Relaxed point defects in NiPdSi2 (P21/m)

Each is one defect in a periodic cell, named by the atoms that it adds and removes. Nearby atoms may have rearranged, and its site needn't be the most stable one. Unless it was free, the lattice is the bulk crystal's, which may come from another functional.

One Si vacancy (Ni16Pd16Si31), relaxed in r2SCAN:
63
Lattice="-5.3067 6.8196 -5.8657 -5.3067 -6.8196 -5.8657 -5.4111 -6.8196 5.8544" pbc="T T T"
Si -9.061 -0.864 -9.245
Si -12.235 -2.563 -8.358
Ni -10.688 -4.256 -7.696
Ni -10.738 -0.909 -7.731
Pd -13.359 -4.262 -7.037
Pd -7.995 -4.237 -7.001
Pd -8.015 -0.893 -7.037
Pd -8.015 2.598 -7.037
Si -9.813 -2.512 -6.35
Si -15.177 -5.967 -6.345
Si -9.808 -5.967 -6.334
Si -11.53 -4.264 -5.423
Si -6.158 -4.239 -5.384
Si -6.2 -0.805 -5.422
Si -6.2 2.51 -5.422
Pd -13.347 -5.967 -4.738
Pd -7.968 -5.967 -4.725
Pd -7.996 -2.536 -4.71
Pd -8.029 0.852 -4.713
Ni -10.652 -2.582 -4.059
Ni -5.287 -2.51 -4.077
Ni -5.287 4.215 -4.077
Ni -10.667 -5.967 -4.048
Ni -5.273 -5.967 -4.044
Ni -5.265 0.852 -4.033
Si -9.085 -7.664 -3.393
Si -9.085 -4.271 -3.393
Si -3.754 -4.251 -3.379
Si -3.716 -0.85 -3.383
Si -9.148 -0.827 -3.422
Si -3.716 2.555 -3.383
Si -12.284 -9.36 -2.492
Si -12.351 -5.967 -2.461
Si -6.894 -5.967 -2.48
Si -12.284 -2.574 -2.492
Si -6.929 -2.552 -2.493
Si -6.947 0.852 -2.512
Ni -5.431 -4.206 -1.865
Ni -10.746 -11.054 -1.8
Ni -10.729 -7.635 -1.837
Ni -10.729 -4.299 -1.837
Ni -10.746 -0.88 -1.8
Ni -5.382 -0.859 -1.831
Pd -8.019 -7.655 -1.152
Pd -8.019 -4.279 -1.152
Pd -8.052 -0.853 -1.171
Pd -2.689 -0.878 -1.136
Si -9.858 -9.333 -0.476
Si -9.835 -5.967 -0.455
Si -9.858 -2.601 -0.476
Si -4.506 -2.602 -0.485
Si -6.105 -7.591 0.426
Si -6.105 -4.343 0.426
Si -6.223 -0.851 0.443
Si -0.852 -0.875 0.482
Pd -8.015 -9.365 1.134
Pd -8.015 -2.569 1.134
Pd -7.999 -5.967 1.153
Pd -2.689 -2.578 1.156
Ni -5.345 -2.532 1.807
Ni -5.382 -5.967 1.891
Si -3.842 -4.288 2.443
Si -6.99 -5.967 3.427
